Relaxed surfaces of TaMgTi6N8 (Fm-3m)

Miller indices refer to the conventional cell with roughly a = 8.5 Å. A slab's termination, or an adsorbate's site, needn't be the most stable one. Unless it was free, the lattice is the bulk crystal's, which may come from another functional.

A (100) slab (2 Mg, 16 N, 2 Ta and 12 Ti atoms), relaxed in RPBE with the first 16 atoms held:
32
Lattice="6.0891 0 0 0 6.0891 0 0 0 21.3631" pbc="T T F"
Ta 0 0 9.607
Ti 3.045 0 9.607
N 1.526 1.526 9.607
N 4.564 1.526 9.607
Ti 0 3.045 9.607
Mg 3.045 3.045 9.607
N 1.526 4.564 9.607
N 4.564 4.564 9.607
N 0 0 11.765
N 3.045 0 11.76
Ti 1.522 1.522 11.76
Ti 4.567 1.522 11.76
N 0 3.045 11.76
N 3.045 3.045 11.756
Ti 1.522 4.567 11.76
Ti 4.567 4.567 11.76
N 0 0 7.335
N 3.045 0 7.448
N 0 3.045 7.448
N 3.045 3.045 7.388
Ti 1.512 1.512 7.592
Ti 4.577 1.512 7.592
Ti 1.512 4.577 7.592
Ti 4.577 4.577 7.592
Ti 3.045 0 13.764
Ti 0 3.045 13.764
Ta 3.045 3.045 13.788
Mg 0 0 13.977
N 1.55 1.55 13.974
N 4.539 1.55 13.974
N 1.55 4.539 13.974
N 4.539 4.539 13.974

A (100) slab (2 Mg, 16 N, 2 Ta and 12 Ti atoms), relaxed in RPBE with the first 16 atoms held:
32
Lattice="6.0891 0 0 0 6.0891 0 0 0 21.3631" pbc="T T F"
N 0 0 6.085
N 3.045 3.045 6.138
N 3.045 0 6.198
N 0 3.045 6.198
Ti 1.512 1.512 6.342
Ti 4.577 1.512 6.342
Ti 1.512 4.577 6.342
Ti 4.577 4.577 6.342
Ta 0 0 8.357
Ti 3.045 0 8.357
N 1.526 1.526 8.357
N 4.564 1.526 8.357
Ti 0 3.045 8.357
Mg 3.045 3.045 8.357
N 1.526 4.564 8.357
N 4.564 4.564 8.357
Ti 1.455 1.455 10.429
Ti 4.634 1.455 10.429
Ti 1.455 4.634 10.429
Ti 4.634 4.634 10.429
N 3.045 0 10.526
N 0 3.045 10.526
N 0 0 10.576
N 3.045 3.045 10.56
Ti 3.045 0 12.492
Ti 0 3.045 12.492
Ta 3.045 3.045 12.514
N 1.555 1.555 12.705
N 4.534 1.555 12.705
N 1.555 4.534 12.705
N 4.534 4.534 12.705
Mg 0 0 12.773

A (100) slab (2 Mg, 16 N, 2 Ta and 12 Ti atoms), relaxed in RPBE with the first 16 atoms held:
32
Lattice="6.0891 0 0 0 6.0891 0 0 0 21.3631" pbc="T T F"
Mg 0 0 6.136
N 1.55 1.55 6.139
N 4.539 1.55 6.139
N 1.55 4.539 6.139
N 4.539 4.539 6.139
Ti 3.045 0 6.349
Ti 0 3.045 6.349
Ta 3.045 3.045 6.325
N 0 0 8.348
N 3.045 0 8.353
Ti 1.522 1.522 8.353
Ti 4.567 1.522 8.353
N 0 3.045 8.353
N 3.045 3.045 8.357
Ti 1.522 4.567 8.353
Ti 4.567 4.567 8.353
Ti 3.045 0 10.408
Ti 0 3.045 10.408
Ta 0 0 10.526
N 1.539 1.539 10.512
N 4.55 1.539 10.512
Mg 3.045 3.045 10.517
N 1.539 4.55 10.512
N 4.55 4.55 10.512
Ti 1.512 1.512 12.508
Ti 4.577 1.512 12.508
Ti 1.512 4.577 12.508
Ti 4.577 4.577 12.508
N 3.045 0 12.636
N 0 3.045 12.636
N 3.045 3.045 12.727
N 0 0 12.785

A (100) slab with H added as an adsorbate (1 H, 2 Mg, 16 N, 2 Ta and 12 Ti atoms), relaxed in RPBE with the first 16 atoms held:
33
Lattice="6.0891 0 0 0 6.0891 0 0 0 21.3631" pbc="T T F"
N 0 0 6.085
N 3.045 3.045 6.138
N 3.045 0 6.198
N 0 3.045 6.198
Ti 1.512 1.512 6.342
Ti 4.577 1.512 6.342
Ti 1.512 4.577 6.342
Ti 4.577 4.577 6.342
Ta 0 0 8.357
Ti 3.045 0 8.357
N 1.526 1.526 8.357
N 4.564 1.526 8.357
Ti 0 3.045 8.357
Mg 3.045 3.045 8.357
N 1.526 4.564 8.357
N 4.564 4.564 8.357
N -0.001 0.001 10.541
N 3.044 0 10.526
Ti 1.515 1.515 10.468
Ti 4.574 1.515 10.467
N 0 3.045 10.526
N 3.044 3.045 10.534
Ti 1.515 4.574 10.47
Ti 4.574 4.574 10.468
Ti 0.001 3.047 12.501
Ti 3.042 6.088 12.501
N 1.553 1.551 12.66
N 4.536 1.553 12.662
N 1.55 4.539 12.657
N 4.538 4.536 12.66
Mg 0.001 6.088 12.724
Ta 3.044 3.045 12.834
H 3.031 3.058 14.664

A (100) slab with H added as an adsorbate (1 H, 2 Mg, 16 N, 2 Ta and 12 Ti atoms), relaxed in RPBE with the first 16 atoms held:
33
Lattice="6.0891 0 0 0 6.0891 0 0 0 21.3631" pbc="T T F"
Mg 0 0 6.136
N 1.55 1.55 6.139
N 4.539 1.55 6.139
N 1.55 4.539 6.139
N 4.539 4.539 6.139
Ti 3.045 0 6.349
Ti 0 3.045 6.349
Ta 3.045 3.045 6.325
N 0 0 8.348
N 3.045 0 8.353
Ti 1.522 1.522 8.353
Ti 4.567 1.522 8.353
N 0 3.045 8.353
N 3.045 3.045 8.357
Ti 1.522 4.567 8.353
Ti 4.567 4.567 8.353
Ti 3.044 0 10.423
Ti 0 3.044 10.423
N 1.545 1.545 10.514
N 4.544 1.545 10.514
Mg 3.044 3.044 10.526
N 1.545 4.544 10.514
N 4.544 4.544 10.514
Ta 0 0 10.56
Ti 1.443 1.443 12.514
Ti 4.646 1.443 12.514
Ti 1.443 4.646 12.514
Ti 4.646 4.646 12.514
N 3.045 0 12.682
N 0 3.045 12.682
N 0 0 12.825
N 3.044 3.044 12.869
H 3.044 3.044 13.902
